Relaxed point defects in SrCaTi2O6 (Pmn21)

Each is one defect in a periodic cell, named by the atoms that it adds and removes. Nearby atoms may have rearranged, and its site needn't be the most stable one. Unless it was free, the lattice is the bulk crystal's, which may come from another functional.

O in place of one Ca atom (Ca7O49Sr8Ti16, charge -1, atomic moments summing to 0.9 μB), loosely relaxed in r2SCAN:
80
Lattice="7.7172 5.4792 -5.4745 7.7172 -5.4792 -5.4745 -7.7172 5.4792 -5.4745" pbc="T T T"
O 7.751 3.828 -14.001
Ti 5.826 4.042 -13.793
Ti 9.62 4.092 -13.681
O 6.629 6.047 -13.493
O 3.956 4.285 -13.298
O 6.183 5.608 -12.316
O 9.47 2.831 -12.247
O 1.825 2.892 -12.227
O 5.993 2.851 -12.241
O 3.873 1.442 -11.178
O 11.577 1.52 -11.208
O 3.901 6.91 -11.245
Ti 5.785 1.328 -10.987
Ti 9.668 1.329 -10.963
Ti 13.517 1.336 -10.977
Ti 1.902 1.347 -10.903
Ca 3.853 3.937 -10.917
Sr 0.038 4.149 -10.931
Sr 7.759 4.09 -10.892
Ti 1.95 6.82 -10.945
O 0.003 1.393 -10.795
O 7.731 1.358 -10.582
O 0.013 6.887 -10.587
O 13.193 -0.234 -9.947
O 5.546 -0.164 -9.753
O 5.543 5.328 -9.813
O 2.173 -0.129 -9.739
O 9.942 -0.13 -9.75
O 2.185 5.371 -9.746
O 2.171 2.723 -9.538
O 5.619 2.661 -9.476
O 9.826 2.675 -9.488
O 2.251 8.172 -9.527
O 7.754 -1.437 -8.471
O 7.724 4.091 -8.426
O 0.009 4.239 -8.446
Sr 3.828 1.307 -8.255
Sr 11.56 1.331 -8.256
Ti 9.68 -1.384 -8.222
Ti 5.779 -1.308 -8.151
Ca 7.755 1.553 -8.184
Ti -1.881 3.992 -8.199
Ti 1.897 4.031 -8.202
Ti 5.771 4.1 -8.209
Sr -3.853 6.733 -8.202
Sr 3.817 6.748 -8.189
Ca 0.008 6.881 -8.185
O -3.842 4.16 -7.878
O 3.861 4.176 -7.893
O 3.88 -1.259 -7.823
O 6.012 5.738 -7.101
O 6.111 0.237 -7.039
O 9.397 0.208 -7.018
O 1.709 5.648 -6.982
O -1.69 5.656 -6.998
O 1.686 0.09 -6.93
O 9.477 2.874 -6.756
O 5.98 -2.547 -6.73
O -1.8 2.907 -6.657
O 1.831 2.896 -6.704
O 5.961 2.908 -6.727
O 3.872 1.402 -5.769
Ti 1.886 1.305 -5.528
Ti 5.778 1.315 -5.473
Ca 3.819 3.874 -5.493
Ca -3.876 3.98 -5.463
Sr 0.023 4.175 -5.482
Sr 7.735 4.19 -5.517
Ca 3.844 -1.523 -5.424
Ti -1.931 1.48 -5.297
O 0.013 1.428 -5.02
O 2.185 -0.123 -4.252
O 5.561 -0.136 -4.297
O 5.549 -2.779 -4.053
O 5.521 2.637 -4.008
O 2.218 2.681 -3.999
O -2.18 2.66 -3.923
Ti 1.957 -1.361 -2.726
Ca 0.055 1.55 -2.614
O 1.731 0.186 -1.524

O in place of one Ca atom (Ca7O49Sr8Ti16, charge -3, atomic moments summing to 0.9 μB), loosely relaxed in r2SCAN:
80
Lattice="7.7172 5.4792 -5.4745 7.7172 -5.4792 -5.4745 -7.7172 5.4792 -5.4745" pbc="T T T"
O 7.708 3.981 -13.943
Ti 5.804 4.088 -13.693
Ti 9.618 4.087 -13.69
Sr 3.879 6.758 -13.699
O 3.869 4.179 -13.32
O 5.97 5.6 -12.437
O 5.999 2.825 -12.218
O 9.419 2.827 -12.216
O 1.85 2.894 -12.172
O 3.879 1.418 -11.193
O 11.538 1.412 -11.194
O 3.823 6.863 -11.195
Ti 5.785 1.286 -10.961
Ti 9.635 1.284 -10.961
Ti 1.926 6.752 -10.95
Ti 5.792 6.799 -11.035
Ti 1.9 1.338 -10.927
Ti 13.521 1.339 -10.927
Ca 3.861 3.917 -10.9
Sr 7.708 4.177 -10.941
O -0.008 1.408 -10.822
O -0.009 6.873 -10.614
O 7.708 1.287 -10.54
O 2.164 -0.163 -9.771
O 5.513 -0.22 -9.771
O 9.902 -0.221 -9.771
O 13.255 -0.162 -9.77
O 2.244 5.313 -9.783
O 5.551 5.308 -9.757
O 5.606 2.598 -9.465
O 9.813 2.598 -9.465
O 2.171 2.678 -9.511
O 2.143 8.12 -9.47
O -0.008 4.753 -8.896
O 7.705 -1.54 -8.392
O 7.712 4.081 -8.443
Ti 5.727 -1.447 -8.24
Ti 9.693 -1.446 -8.237
Sr 3.825 1.279 -8.224
Ca 7.706 1.596 -8.16
Ti -1.755 3.995 -8.217
Ti 1.737 3.996 -8.218
Ti 5.726 4.094 -8.215
Sr 3.818 6.697 -8.228
Ca -0.008 6.981 -8.178
O -3.867 4.153 -7.911
O 3.854 4.152 -7.91
O 3.828 -1.3 -7.844
O -0.01 3.152 -7.815
O 6.062 0.203 -7.052
O 9.352 0.203 -7.053
O 1.726 0.122 -6.964
O -1.652 5.612 -7.005
O 1.634 5.612 -7.005
O 5.989 5.671 -7.023
O 5.845 -2.585 -6.697
O 5.947 2.886 -6.726
O 9.474 2.886 -6.726
O -2.035 2.933 -6.574
O 2.015 2.936 -6.572
Sr 7.708 -1.338 -5.675
O 3.875 1.388 -5.721
Ti 1.911 1.32 -5.56
Ti 5.775 1.273 -5.476
Ca -3.904 3.878 -5.496
Ca 3.886 3.88 -5.496
Sr 7.711 4.164 -5.487
Ca 3.84 -1.565 -5.424
Sr -0.007 4.078 -5.429
O -0.01 1.396 -5.111
O 2.149 -0.171 -4.284
O 5.455 -0.165 -4.308
O 5.529 -2.8 -4.038
O 5.555 2.641 -3.996
O -2.159 2.579 -3.93
O 2.135 2.577 -3.928
Sr 3.88 1.217 -2.753
Ti 1.977 -1.386 -2.74
Ca -0.004 1.404 -2.721
O 1.713 0.192 -1.547

O in place of one Ti atom (Ca8O49Sr8Ti15, charge +2), loosely relaxed in r2SCAN:
80
Lattice="7.7172 5.4792 -5.4745 7.7172 -5.4792 -5.4745 -7.7172 5.4792 -5.4745" pbc="T T T"
O 7.751 4.057 -13.919
Ti 5.843 4.126 -13.707
Sr 3.843 6.772 -13.63
O 3.876 4.168 -13.368
O 6.139 5.701 -12.525
O 5.978 2.807 -12.349
O 9.479 2.87 -12.143
O 2.099 8.297 -12.068
O 3.82 1.223 -11.278
O 11.55 1.297 -11.203
Ti 9.621 1.342 -10.979
O 3.968 6.604 -11.031
Ti 1.943 1.324 -10.931
Ti 5.775 1.423 -10.923
Ca 3.698 3.805 -10.948
Sr 7.666 4.08 -10.862
Ti 1.839 6.827 -10.874
Sr 0.105 9.629 -10.907
O -0.02 6.93 -10.692
O -0.03 1.328 -10.645
O 7.699 1.367 -10.603
O 4.768 5.654 -10.199
O 13.298 -0.158 -9.784
O 5.448 2.721 -9.764
O 2.148 -0.179 -9.706
O 5.578 -0.127 -9.713
O 9.824 -0.135 -9.697
O 2.036 5.3 -9.725
O 2.123 2.578 -9.507
O 9.812 2.633 -9.414
O 2.123 8.057 -9.38
O -0.082 3.907 -8.556
O 7.705 -1.374 -8.367
O 7.822 3.614 -8.396
Ti 5.762 -1.386 -8.257
Ca 7.793 1.274 -8.259
Ca 0.149 1.455 -8.258
Ti 1.981 -1.364 -8.173
Ti 9.701 -1.347 -8.206
Sr 3.955 1.44 -8.233
Ti 1.933 4.124 -8.179
Ti -1.851 4.188 -8.183
Sr 3.893 6.733 -8.181
Ca 0.031 7.068 -8.161
O -3.821 4.221 -7.874
O 3.881 -1.314 -7.812
O 6.188 4.175 -7.8
O 3.638 4.161 -7.744
O 6.238 5.496 -7.318
O -1.607 5.645 -7.098
O 9.441 0.146 -6.959
O 6.019 0.28 -7.019
O 1.54 5.65 -6.98
O 1.704 0.135 -6.945
O 5.967 -2.786 -6.819
O 5.898 3.306 -6.762
O 9.503 -2.673 -6.749
O 1.543 2.764 -6.728
O -1.794 2.896 -6.731
O 3.858 1.554 -5.748
Ti -1.73 1.46 -5.583
Sr 7.727 -1.34 -5.531
Ti 1.945 1.365 -5.493
Ca 3.757 -1.563 -5.432
Ti 5.739 1.258 -5.422
Ca 3.86 4.044 -5.41
Ca -3.83 4.092 -5.431
Sr 0.002 4.244 -5.433
Ti 5.772 -4.04 -5.343
O -0.034 1.176 -4.953
O 5.507 -0.17 -4.342
O 2.21 -0.159 -4.227
O 5.466 -2.83 -4.05
O -2.118 2.694 -4.056
O 5.624 2.678 -4.104
O 2.06 2.654 -4.003
Sr 3.883 1.369 -2.77
Ti 2.063 -1.326 -2.688
Ca 0.124 1.654 -2.658
O 1.569 0.097 -1.538

O in place of one Ti atom (Ca8O49Sr8Ti15, charge -2), loosely relaxed in r2SCAN:
80
Lattice="7.7172 5.4792 -5.4745 7.7172 -5.4792 -5.4745 -7.7172 5.4792 -5.4745" pbc="T T T"
O 7.704 4.017 -13.935
Ti 5.79 4.132 -13.671
O 3.848 4.165 -13.338
O 6.028 5.715 -12.664
O 5.953 2.875 -12.233
O 9.408 2.872 -12.172
O 3.75 7.094 -11.336
O 3.868 1.353 -11.207
O 11.551 1.434 -11.201
Ti 9.612 1.346 -11.005
Ti 5.759 6.858 -10.951
Ti 1.926 1.339 -10.924
Ti 5.782 1.351 -10.89
Ca 3.898 3.831 -10.873
Sr 7.585 4.203 -10.908
Ti 1.939 6.807 -10.942
Sr -0.037 9.617 -10.898
O 7.733 1.252 -10.608
O 0.011 1.332 -10.52
O 0 6.696 -10.453
O 5.352 5.363 -10.087
O 13.246 -0.268 -9.925
O 5.55 -0.213 -9.754
O 9.912 -0.208 -9.779
O 2.263 5.292 -9.813
O 2.183 -0.184 -9.714
O 5.687 2.548 -9.57
O 2.197 2.619 -9.471
O 9.718 2.655 -9.452
O 2.117 8.095 -9.471
O 7.718 -1.549 -8.477
O -0.02 4.005 -8.538
O 7.649 4.563 -8.519
Sr 11.525 1.276 -8.266
Sr 3.959 6.602 -8.262
Ti 1.96 -1.36 -8.206
Ti 5.796 -1.396 -8.178
Ti 9.654 -1.334 -8.234
Sr 4.005 1.436 -8.159
Ca 7.553 1.638 -8.18
Ti 2.016 4.102 -8.198
Ti -1.851 4.157 -8.205
Sr -3.857 6.745 -8.207
Ca 0.014 1.577 -8.13
Ca 0.001 7.069 -8.129
O 3.841 -1.316 -7.829
O -3.923 4.103 -7.803
O 3.724 4.141 -7.702
O 6.517 4.594 -7.604
O 6.219 6.007 -7.283
O 9.329 0.167 -7.054
O -1.651 5.663 -7.106
O 1.602 5.684 -7.055
O 1.637 0.137 -6.997
O 6.103 0.06 -7.022
O 1.649 2.813 -6.75
O 9.201 2.837 -6.804
O -1.74 2.906 -6.779
O 9.488 -2.657 -6.737
O 5.924 -2.634 -6.689
O 5.985 2.579 -6.64
O 3.806 1.344 -5.706
Ca 3.787 -1.526 -5.466
Sr 7.741 -1.321 -5.516
Ti 1.931 1.329 -5.516
Sr -0.01 4.169 -5.474
Ti 5.786 -4.074 -5.392
Ti 5.845 1.325 -5.409
Ca 3.888 3.837 -5.436
Ca -3.828 3.967 -5.386
O -0.043 1.354 -5.165
O 5.413 -0.315 -4.306
O 2.101 -0.159 -4.228
O 5.573 -2.955 -3.964
O -2.213 2.631 -4.035
O 2.141 2.613 -4.014
O 5.573 2.556 -3.953
Ca 0.272 1.535 -2.831
Ti 1.991 -1.386 -2.677
O 1.707 0.141 -1.456

O in place of one Ti atom (Ca8O49Sr8Ti15, charge -4), loosely relaxed in r2SCAN:
80
Lattice="7.7172 5.4792 -5.4745 7.7172 -5.4792 -5.4745 -7.7172 5.4792 -5.4745" pbc="T T T"
O 7.748 3.975 -14.085
Sr 3.902 6.787 -13.691
Ti 5.868 4.14 -13.634
O 3.893 4.176 -13.345
O 6.153 5.692 -12.627
O 1.78 2.908 -12.179
O 6.061 2.886 -12.227
O 9.403 2.865 -12.199
O 1.748 8.375 -12.162
O 3.902 1.427 -11.251
O 3.86 7.019 -11.27
O 11.601 1.492 -11.22
Ti 13.507 1.335 -10.972
Ti 5.79 1.327 -10.925
Ti 1.934 1.352 -10.918
Ti 9.659 1.366 -10.921
Ti 1.955 6.871 -10.92
Ca 3.921 3.859 -10.798
Sr 7.634 4.187 -10.796
O 7.799 1.275 -10.592
O 0.065 1.386 -10.553
O 0.014 6.795 -10.531
O 5.496 5.319 -10.086
O 2.148 5.28 -9.898
O 5.542 -0.254 -9.837
O 2.231 -0.201 -9.787
O 9.967 -0.19 -9.785
O 13.281 -0.183 -9.79
O 5.709 2.468 -9.554
O 2.206 2.575 -9.452
O 9.928 2.614 -9.477
O -2.089 2.62 -9.44
O 2.198 8.034 -9.425
O 7.748 -1.519 -8.48
O 0.062 4.059 -8.532
O 7.873 4.09 -8.423
O 3.965 4.367 -8.436
Ti 5.816 -1.355 -8.169
Ti 1.919 -1.35 -8.191
Ti 9.652 -1.305 -8.152
Sr 3.969 1.277 -8.225
Ca -0.005 1.626 -8.194
Ca 7.538 1.803 -8.163
Ti -1.905 4.136 -8.22
Ti 1.974 4.117 -8.21
Sr 4 6.738 -8.199
Ca 0.061 7.025 -8.168
O 3.868 -1.325 -7.856
O -3.785 4.164 -7.782
O 3.592 3.555 -7.327
O 1.637 0.127 -7.051
O 6.102 0.186 -7.098
O 9.353 0.225 -7.106
O 1.761 5.648 -7.067
O -1.555 5.676 -7.099
O 6.138 5.883 -6.986
O -1.646 2.876 -6.761
O 5.961 -2.493 -6.681
O 1.458 2.744 -6.728
O 6.023 2.764 -6.616
O 3.832 1.378 -5.745
Sr 7.637 4.27 -5.676
Sr 7.726 -1.233 -5.482
Ti -1.897 1.357 -5.451
Ti 1.92 1.389 -5.49
Ti 5.824 1.429 -5.464
Sr 0.003 4.206 -5.466
Ca 3.893 -1.527 -5.438
Ca -3.863 3.905 -5.44
Ca 3.944 3.881 -5.148
O 0.022 1.257 -5.022
O 2.249 -0.198 -4.291
O 5.517 -0.234 -4.317
O -2.093 2.594 -3.98
O 2.173 2.61 -4.009
O 5.552 2.579 -3.946
Ti 1.924 -1.336 -2.753
Sr 3.871 1.244 -2.75
Ca 0.035 1.499 -2.701
O 1.725 0.237 -1.548

O in place of one Ti atom (Ca8O49Sr8Ti15, charge +1, atomic moments summing to 0.9 μB), loosely relaxed in r2SCAN:
80
Lattice="7.7172 5.4792 -5.4745 7.7172 -5.4792 -5.4745 -7.7172 5.4792 -5.4745" pbc="T T T"
O 7.747 4.049 -13.981
Ti 5.855 4.108 -13.703
Sr 3.879 6.762 -13.6
O 3.882 4.146 -13.346
O 6.16 5.69 -12.509
O 6.033 2.809 -12.33
O 9.478 2.861 -12.173
O 2.186 8.258 -12.08
O 11.581 1.194 -11.28
O 3.847 1.279 -11.266
O 3.989 6.578 -11.009
Sr 0.138 9.637 -10.999
Ti 1.943 1.315 -10.946
Ti 5.795 1.428 -10.912
Ti 9.664 1.372 -10.937
Ca 3.687 3.792 -10.922
Ti 1.845 6.837 -10.884
Sr 7.658 4.067 -10.771
O -0.023 6.973 -10.752
O -0.034 1.303 -10.706
O 7.739 1.391 -10.563
O 4.79 5.623 -10.178
O 13.293 -0.154 -9.751
O 2.159 -0.185 -9.735
O 9.84 -0.151 -9.695
O 5.58 -0.127 -9.733
O 5.485 2.72 -9.733
O 2.018 5.298 -9.732
O 2.09 2.561 -9.516
O 10.065 2.595 -9.532
O 2.11 8.057 -9.402
O -0.092 3.879 -8.581
O 7.699 -1.374 -8.362
Ti 5.753 -1.384 -8.253
Ca 0.113 1.474 -8.293
O 7.991 3.614 -8.321
Ti 1.957 -1.35 -8.173
Ti 9.7 -1.345 -8.192
Ca 7.791 1.334 -8.227
Sr 3.928 1.446 -8.235
Ti 1.868 4.141 -8.177
Ti -1.884 4.188 -8.173
Sr 3.85 6.727 -8.216
Ca 0.041 7.069 -8.16
O -3.762 4.213 -7.871
O 3.866 -1.29 -7.838
O 3.584 4.095 -7.762
O 5.939 4.275 -7.703
O 6.112 5.593 -7.261
O -1.575 5.643 -7.086
O 1.662 0.142 -6.974
O 9.443 0.143 -6.962
O 5.999 0.327 -7.043
O 1.526 5.635 -6.992
O 5.932 -2.709 -6.788
O 9.494 -2.662 -6.747
O 1.499 2.753 -6.71
O -1.746 2.875 -6.722
O 5.794 3.414 -6.647
O 3.834 1.542 -5.75
Ti -1.715 1.446 -5.572
Sr 7.715 -1.334 -5.534
Ti 1.923 1.361 -5.496
Ca -3.833 4.107 -5.462
Ti 5.75 -4.078 -5.367
Ca 3.815 -1.564 -5.447
Ti 5.722 1.281 -5.429
Ca 3.811 4.06 -5.406
Sr 0.003 4.275 -5.422
O -0.037 1.143 -4.899
O 5.544 -0.166 -4.359
O 2.228 -0.193 -4.275
O 5.478 -2.864 -4.06
O 5.605 2.655 -4.074
O 2.051 2.636 -3.993
O -2.12 2.691 -4.044
Ti 2.01 -1.372 -2.758
Sr 3.861 1.325 -2.767
Ca 0.114 1.643 -2.622
O 1.663 0.119 -1.559

O in place of one Ti atom (Ca8O49Sr8Ti15, charge -1, atomic moments summing to 0.9 μB), loosely relaxed in r2SCAN:
80
Lattice="7.7172 5.4792 -5.4745 7.7172 -5.4792 -5.4745 -7.7172 5.4792 -5.4745" pbc="T T T"
O 7.712 4.023 -13.943
Ti 5.796 4.155 -13.678
O 3.854 4.174 -13.321
O 6.06 5.718 -12.648
O 5.955 2.87 -12.234
O 9.399 2.87 -12.176
O 11.559 1.429 -11.252
O 3.781 7.089 -11.294
O 3.832 1.3 -11.243
Ti 9.633 1.377 -10.983
Ti 1.949 1.35 -10.928
Ti 5.799 1.382 -10.892
Ca 3.901 3.849 -10.855
Sr 7.623 4.213 -10.945
Ti 1.95 6.83 -10.916
Sr -0.031 9.656 -10.925
O -0.027 1.314 -10.55
O 7.718 1.301 -10.573
O 0.005 6.707 -10.466
O 5.382 5.362 -10.057
O 13.228 -0.241 -9.895
O 9.922 -0.177 -9.765
O 2.263 5.288 -9.796
O 2.173 -0.199 -9.73
O 5.548 -0.205 -9.731
O 5.556 2.548 -9.587
O 2.165 2.596 -9.477
O 9.768 2.661 -9.451
O 2.124 8.077 -9.44
O -0.024 4.003 -8.554
O 7.727 -1.461 -8.469
O 7.532 4.124 -8.464
Sr 3.961 6.649 -8.273
Ti 5.795 -1.37 -8.199
Ti 1.955 -1.348 -8.205
Ti 9.673 -1.295 -8.216
Sr 11.543 1.298 -8.225
Ca 7.608 1.585 -8.158
Ti 2.004 4.135 -8.186
Ti -1.83 4.191 -8.188
Sr 3.968 1.421 -8.144
Ca 0.056 1.581 -8.145
Ca 0.003 7.077 -8.134
O 6.278 4.458 -8.009
O 3.856 -1.369 -7.828
O -3.906 4.125 -7.773
O 3.719 4.155 -7.708
O 6.315 5.645 -7.308
O -1.637 5.661 -7.08
O 6.053 0.045 -6.97
O 1.668 0.138 -6.989
O 9.347 0.183 -7.036
O 1.583 5.676 -7.03
O 6.037 -2.787 -6.801
O 9.269 2.84 -6.77
O -1.717 2.888 -6.793
O 9.476 -2.653 -6.738
O 1.644 2.809 -6.745
O 6.044 2.638 -6.641
O 3.813 1.389 -5.687
Ca 3.77 -1.469 -5.452
Sr 7.742 -1.304 -5.513
Ti -1.936 1.38 -5.482
Ti 1.927 1.358 -5.477
Sr -0.007 4.197 -5.478
Ti 5.778 -4.034 -5.356
Ti 5.843 1.353 -5.401
Ca 3.865 3.88 -5.425
Ca -3.82 3.974 -5.371
O -0.025 1.324 -5.117
O 5.416 -0.267 -4.277
O 2.103 -0.165 -4.212
O 5.512 -2.884 -4.012
O -2.153 2.635 -4.037
O 2.113 2.635 -4.001
O 5.581 2.595 -3.966
Sr 3.872 1.31 -2.752
Ca 0.184 1.654 -2.771
Ti 2.037 -1.357 -2.651
O 1.605 0.144 -1.521

O in place of one Ti atom (Ca8O49Sr8Ti15, charge -3, atomic moments summing to 0.9 μB), loosely relaxed in r2SCAN:
80
Lattice="7.7172 5.4792 -5.4745 7.7172 -5.4792 -5.4745 -7.7172 5.4792 -5.4745" pbc="T T T"
O 7.742 3.986 -14.061
Sr 3.888 6.78 -13.704
Ti 5.855 4.136 -13.639
O 3.887 4.163 -13.348
O 6.125 5.687 -12.613
O 9.412 2.848 -12.212
O 1.789 2.897 -12.179
O 6.043 2.877 -12.222
O 3.852 7.011 -11.273
O 3.895 1.399 -11.247
O 11.587 1.483 -11.199
Ti 13.504 1.342 -10.962
Ti 5.794 1.325 -10.924
Ti 1.936 1.355 -10.921
Ti 9.658 1.361 -10.912
Ti 1.946 6.894 -10.944
Ca 3.945 3.854 -10.829
Sr 7.639 4.193 -10.827
O 7.79 1.272 -10.605
O 0.062 1.409 -10.538
O 0.031 6.751 -10.508
O 5.528 5.325 -10.055
O 5.548 -0.262 -9.825
O 2.218 -0.188 -9.775
O 9.95 -0.186 -9.767
O 13.278 -0.186 -9.779
O 2.207 5.269 -9.811
O 5.688 2.463 -9.551
O 2.241 2.61 -9.455
O 9.897 2.624 -9.475
O -2.107 2.631 -9.424
O 2.189 8.058 -9.445
O 0.053 4.048 -8.554
O 7.747 -1.538 -8.465
O 7.86 4.12 -8.433
O 4.129 4.384 -8.449
Ti 1.836 4.128 -8.266
Ti 1.914 -1.351 -8.193
Ti 5.824 -1.357 -8.176
Sr 3.947 1.253 -8.245
Ca -0.016 1.588 -8.173
Ca 7.532 1.807 -8.177
Ti -1.983 4.13 -8.202
Sr -3.845 6.74 -8.217
Sr 3.971 6.784 -8.195
Ca 0.039 7.045 -8.157
Ti 9.648 -1.321 -8.148
O 3.863 -1.336 -7.868
O -3.81 4.156 -7.755
O 3.794 3.612 -7.394
O 6.1 0.18 -7.095
O 9.36 0.202 -7.068
O 1.773 5.617 -7.065
O -1.553 5.662 -7.1
O 1.645 0.135 -7.042
O 6.115 5.868 -6.962
O 1.575 2.796 -6.765
O -1.628 2.874 -6.767
O 5.939 -2.51 -6.681
O 9.427 2.876 -6.694
O 6.057 2.754 -6.602
O 3.845 1.407 -5.764
Sr 7.635 4.278 -5.645
Sr 7.703 -1.25 -5.518
Ti -1.907 1.357 -5.453
Ti 1.947 1.387 -5.488
Ti 5.83 1.416 -5.456
Sr 0.009 4.185 -5.456
Ca 3.893 -1.537 -5.447
Ca -3.866 3.917 -5.408
Ca 3.927 3.892 -5.155
O 0.037 1.298 -5.08
O 2.256 -0.18 -4.291
O 5.498 -0.237 -4.308
O -2.095 2.593 -3.983
O 2.173 2.617 -4.015
O 5.563 2.582 -3.948
Ti 1.902 -1.322 -2.76
Ca -0.002 1.461 -2.734
O 1.704 0.236 -1.541

Sr in place of one O atom (Ca8O47Sr9Ti16, charge +4), loosely relaxed in r2SCAN:
80
Lattice="7.7172 5.4792 -5.4745 7.7172 -5.4792 -5.4745 -7.7172 5.4792 -5.4745" pbc="T T T"
O 7.718 4.247 -13.788
Ti 5.755 4.162 -13.674
O 3.853 4.13 -13.473
O 5.882 5.611 -12.392
O 5.922 2.853 -12.253
O 9.514 2.853 -12.252
O 3.879 1.366 -11.194
O 11.556 1.364 -11.194
O 3.81 7.065 -11.201
Ti 1.917 1.343 -10.974
Ti 5.796 1.322 -11.001
Ti 9.639 1.321 -11.001
Ti 13.519 1.343 -10.974
Ca 3.914 3.948 -11.002
Sr 7.719 4.146 -10.965
Ti 1.933 6.759 -10.923
Ti 5.762 6.777 -10.906
Sr 0.001 9.618 -10.859
O 7.718 1.407 -10.702
O 0 1.596 -10.517
O 0 6.538 -10.395
O 5.614 -0.086 -9.727
O 9.821 -0.087 -9.727
O 2.296 5.347 -9.659
O 5.471 5.433 -9.661
O 2.109 -0.027 -9.639
O 13.326 -0.027 -9.639
O 5.608 2.721 -9.531
O 9.828 2.72 -9.531
O 2.267 2.814 -9.543
O -1.982 8.211 -9.522
O 1.981 8.211 -9.523
Sr 0 4.781 -8.799
O 7.718 4.3 -8.56
O 7.717 -1.381 -8.43
Ti 5.771 -1.406 -8.287
Ti 9.665 -1.407 -8.287
Ti 1.964 -1.318 -8.2
Sr 3.933 1.257 -8.232
Ca 7.718 1.299 -8.244
Sr 11.502 1.257 -8.231
Ti 5.917 3.999 -8.162
Ti 9.519 3.998 -8.161
Sr 3.882 6.858 -8.217
Ca 0.001 1.238 -8.095
Ti -2.405 4.015 -8.106
Ti 2.406 4.015 -8.106
O 3.865 -1.349 -7.999
Ca 0.002 7.456 -8.026
O -4.057 4.092 -7.541
O 4.058 4.094 -7.542
O -1.573 5.589 -7.107
O 1.574 5.589 -7.107
O 5.979 0.082 -6.952
O 9.455 0.081 -6.951
O 1.544 2.849 -6.976
O -1.543 2.85 -6.975
O 5.896 -2.734 -6.891
O 9.536 -2.736 -6.892
O 1.834 0.132 -6.918
O 6.121 5.575 -6.867
O 6.234 2.723 -6.839
O 9.2 2.72 -6.84
Sr 7.717 -1.477 -5.998
O 3.908 1.586 -5.728
Ca 3.806 -1.532 -5.528
Ti 1.961 1.297 -5.432
Ti 5.788 1.279 -5.448
Sr 0.001 4.088 -5.432
O 0 1.312 -5.176
Ca -3.962 4 -5.222
Ca 3.964 4.001 -5.222
O 5.422 -0.131 -4.185
O 2.247 -0.047 -4.188
O 5.45 -2.664 -4.068
O -2.11 2.75 -4.149
O 2.111 2.75 -4.15
Ca 0.003 1.294 -2.757
Sr 3.838 1.379 -2.743
O 1.597 0.095 -1.393

Sr in place of one O atom (Ca8O47Sr9Ti16, charge +5, atomic moments summing to 0.9 μB), loosely relaxed in r2SCAN:
80
Lattice="7.7172 5.4792 -5.4745 7.7172 -5.4792 -5.4745 -7.7172 5.4792 -5.4745" pbc="T T T"
O 7.718 4.245 -13.779
Ti 5.761 4.159 -13.674
O 3.856 4.12 -13.501
O 5.864 5.592 -12.378
O 5.918 2.839 -12.264
O 9.517 2.839 -12.265
O 3.871 1.382 -11.181
O 11.562 1.375 -11.184
O 3.811 7.065 -11.179
Ti 1.911 1.333 -10.987
Ti 5.792 1.333 -10.991
Ti 9.645 1.336 -10.989
Ti 13.524 1.337 -10.983
Ca 3.924 3.967 -11.023
Sr 7.718 4.138 -10.968
Ti 1.928 6.781 -10.935
Ti 5.763 6.776 -10.907
Sr 0 9.615 -10.865
O 7.718 1.408 -10.706
O 0.001 1.585 -10.537
O 0.001 6.515 -10.404
O 5.613 -0.07 -9.714
O 9.821 -0.071 -9.714
O 2.095 -0.001 -9.627
O 13.341 -0.003 -9.627
O 2.203 2.866 -9.553
O 2.297 5.345 -9.63
O 5.483 5.439 -9.644
O 5.603 2.729 -9.539
O 9.834 2.728 -9.54
O -1.962 8.213 -9.533
O 1.961 8.213 -9.534
Sr -0.002 4.741 -8.808
O 7.719 4.283 -8.552
O 7.718 -1.343 -8.425
Ti 5.771 -1.4 -8.291
Ti 9.666 -1.4 -8.293
Ca 7.715 1.286 -8.252
Ti 1.959 -1.32 -8.199
Sr 3.923 1.268 -8.224
Sr 11.515 1.267 -8.223
Ti 5.916 3.997 -8.171
Ti 9.523 3.997 -8.173
Sr 3.891 6.874 -8.215
Ca -0.003 1.22 -8.1
Ti -2.411 4.041 -8.087
Ti 2.412 4.047 -8.081
O 3.861 -1.358 -8.027
Ca 0.001 7.443 -8.041
O -4.064 4.079 -7.53
O 4.065 4.082 -7.532
O -1.581 5.568 -7.094
O 1.582 5.566 -7.095
O -1.555 2.828 -6.993
O 1.556 2.826 -6.996
O 5.893 -2.743 -6.906
O 9.54 -2.744 -6.908
O 1.85 0.114 -6.906
O 5.943 0.06 -6.927
O 9.492 0.057 -6.924
O 6.118 5.566 -6.864
O 6.232 2.7 -6.845
O 9.202 2.696 -6.847
Sr 7.717 -1.485 -6.002
O 3.905 1.589 -5.708
Ca 3.804 -1.514 -5.548
Ti 5.792 1.296 -5.456
Ti 1.962 1.294 -5.433
Sr 0 4.078 -5.426
O 0.001 1.304 -5.195
Ca -3.966 4.011 -5.208
Ca 3.972 4.011 -5.208
O 5.42 -0.131 -4.158
O 2.236 -0.042 -4.171
O -2.085 2.762 -4.162
O 2.085 2.763 -4.164
O 5.506 -2.622 -4.079
Ca 0.001 1.278 -2.773
Sr 3.832 1.394 -2.739
O 1.6 0.086 -1.391
